Relaxed structures: Cr(110) on PbF2(111) (fluorite structure)

The metal film is strained to fit the substrate, and the learned potential PET-MAD placed it. DFT then relaxed the substrate's upper half and the film's two nearest planes, with the rest of the film rigid.

The substrate's slab alone (48 F and 24 Pb atoms), relaxed in r2SCAN+rVV10:
72
Lattice="-4.1653 7.2146 0 -10.4134 -10.8219 0 0 0 27.6834" pbc="T T F"
F -10.415 -8.418 5.5
F -12.498 -4.811 5.5
F -8.332 -4.811 5.5
F -10.415 -1.204 5.5
F -6.25 -1.204 5.5
F -2.084 -1.204 5.5
F -8.332 2.404 5.5
F -4.167 2.404 5.5
Pb -10.418 -6.015 6.155
Pb -6.252 -6.015 6.155
Pb -12.5 -2.408 6.155
Pb -8.335 -2.408 6.155
Pb -4.17 -2.408 6.155
Pb -6.252 1.2 6.155
Pb -2.087 1.2 6.155
Pb -4.17 4.807 6.155
F -8.332 -7.216 7.05
F -10.415 -3.608 7.05
F -6.249 -3.608 7.05
F -8.332 -0.001 7.05
F -4.167 -0.001 7.05
F -0.001 -0.001 7.05
F -6.249 3.606 7.05
F -2.084 3.606 7.05
F -10.415 -6.014 8.611
F -6.25 -6.014 8.611
F -12.498 -2.406 8.611
F -8.333 -2.406 8.611
F -4.167 -2.406 8.611
F -6.25 1.201 8.611
F -2.085 1.201 8.611
F -4.167 4.808 8.611
Pb -8.331 -7.215 9.525
Pb -10.413 -3.607 9.525
Pb -6.248 -3.607 9.525
Pb -8.331 0 9.525
Pb -4.165 0 9.525
Pb 0 0 9.525
Pb -6.248 3.607 9.525
Pb -2.083 3.607 9.525
F -10.415 -8.419 10.438
F -12.498 -4.811 10.438
F -8.333 -4.811 10.438
F -10.415 -1.204 10.438
F -6.25 -1.204 10.438
F -2.085 -1.204 10.438
F -8.333 2.403 10.438
F -4.167 2.403 10.438
F -8.333 -7.218 11.998
F -10.416 -3.61 11.998
F -6.251 -3.61 11.998
F -8.333 -0.003 11.998
F -4.168 -0.003 11.998
F -0.003 -0.003 11.998
F -6.251 3.604 11.998
F -2.085 3.604 11.998
Pb -10.417 -8.419 12.892
Pb -12.5 -4.812 12.892
Pb -8.335 -4.812 12.892
Pb -10.417 -1.204 12.892
Pb -6.252 -1.204 12.892
Pb -2.086 -1.204 12.892
Pb -8.335 2.403 12.892
Pb -4.169 2.403 12.892
F -10.417 -6.015 13.55
F -6.251 -6.015 13.55
F -12.499 -2.408 13.55
F -8.334 -2.408 13.55
F -4.169 -2.408 13.55
F -6.251 1.199 13.55
F -2.086 1.199 13.55
F -4.169 4.807 13.55

The strained film alone (80 Cr atoms), relaxed in r2SCAN+rVV10:
80
Lattice="-4.1653 7.2146 0 -10.4134 -10.8219 0 0 0 27.6834" pbc="T T F"
Cr -10.075 -7.819 15.751
Cr -7.992 -5.655 15.751
Cr -10.596 -5.474 15.751
Cr -13.199 -5.294 15.751
Cr -5.91 -3.49 15.751
Cr -8.513 -3.31 15.751
Cr -11.116 -3.13 15.751
Cr -13.72 -2.949 15.751
Cr -3.827 -1.326 15.751
Cr -6.43 -1.146 15.751
Cr -9.034 -0.965 15.751
Cr -11.637 -0.785 15.751
Cr -1.744 0.838 15.751
Cr -4.348 1.019 15.751
Cr -6.951 1.199 15.751
Cr -9.554 1.379 15.751
Cr -2.265 3.183 15.751
Cr -4.868 3.363 15.751
Cr -7.472 3.544 15.751
Cr -5.389 5.708 15.751
Cr -11.116 -8.901 17.852
Cr -9.034 -6.737 17.852
Cr -11.637 -6.557 17.852
Cr -6.951 -4.573 17.852
Cr -9.554 -4.392 17.852
Cr -12.158 -4.212 17.852
Cr -4.868 -2.408 17.852
Cr -7.472 -2.228 17.852
Cr -10.075 -2.048 17.852
Cr -12.678 -1.867 17.852
Cr -2.786 -0.244 17.852
Cr -5.389 -0.063 17.852
Cr -7.992 0.117 17.852
Cr -10.596 0.297 17.852
Cr -3.306 2.101 17.852
Cr -5.91 2.281 17.852
Cr -8.513 2.462 17.852
Cr -3.827 4.446 17.852
Cr -6.43 4.626 17.852
Cr -4.348 6.79 17.852
Cr -10.075 -7.819 19.961
Cr -7.992 -5.655 19.961
Cr -10.596 -5.475 19.961
Cr -13.199 -5.294 19.961
Cr -5.91 -3.491 19.961
Cr -8.513 -3.31 19.961
Cr -11.117 -3.13 19.961
Cr -13.72 -2.95 19.961
Cr -3.827 -1.326 19.961
Cr -6.43 -1.146 19.961
Cr -9.034 -0.965 19.961
Cr -11.637 -0.785 19.961
Cr -1.744 0.838 19.961
Cr -4.348 1.019 19.961
Cr -6.951 1.199 19.961
Cr -9.554 1.379 19.961
Cr -2.265 3.183 19.961
Cr -4.868 3.363 19.961
Cr -7.472 3.544 19.961
Cr -5.389 5.708 19.961
Cr -11.117 -8.902 22.043
Cr -9.034 -6.737 22.043
Cr -11.637 -6.557 22.043
Cr -6.951 -4.573 22.043
Cr -9.554 -4.392 22.043
Cr -12.158 -4.212 22.043
Cr -4.868 -2.408 22.043
Cr -7.472 -2.228 22.043
Cr -10.075 -2.048 22.043
Cr -12.678 -1.867 22.043
Cr -2.786 -0.244 22.043
Cr -5.389 -0.064 22.043
Cr -7.992 0.117 22.043
Cr -10.596 0.297 22.043
Cr -3.306 2.101 22.043
Cr -5.91 2.281 22.043
Cr -8.513 2.461 22.043
Cr -3.827 4.445 22.043
Cr -6.43 4.626 22.043
Cr -4.348 6.79 22.043
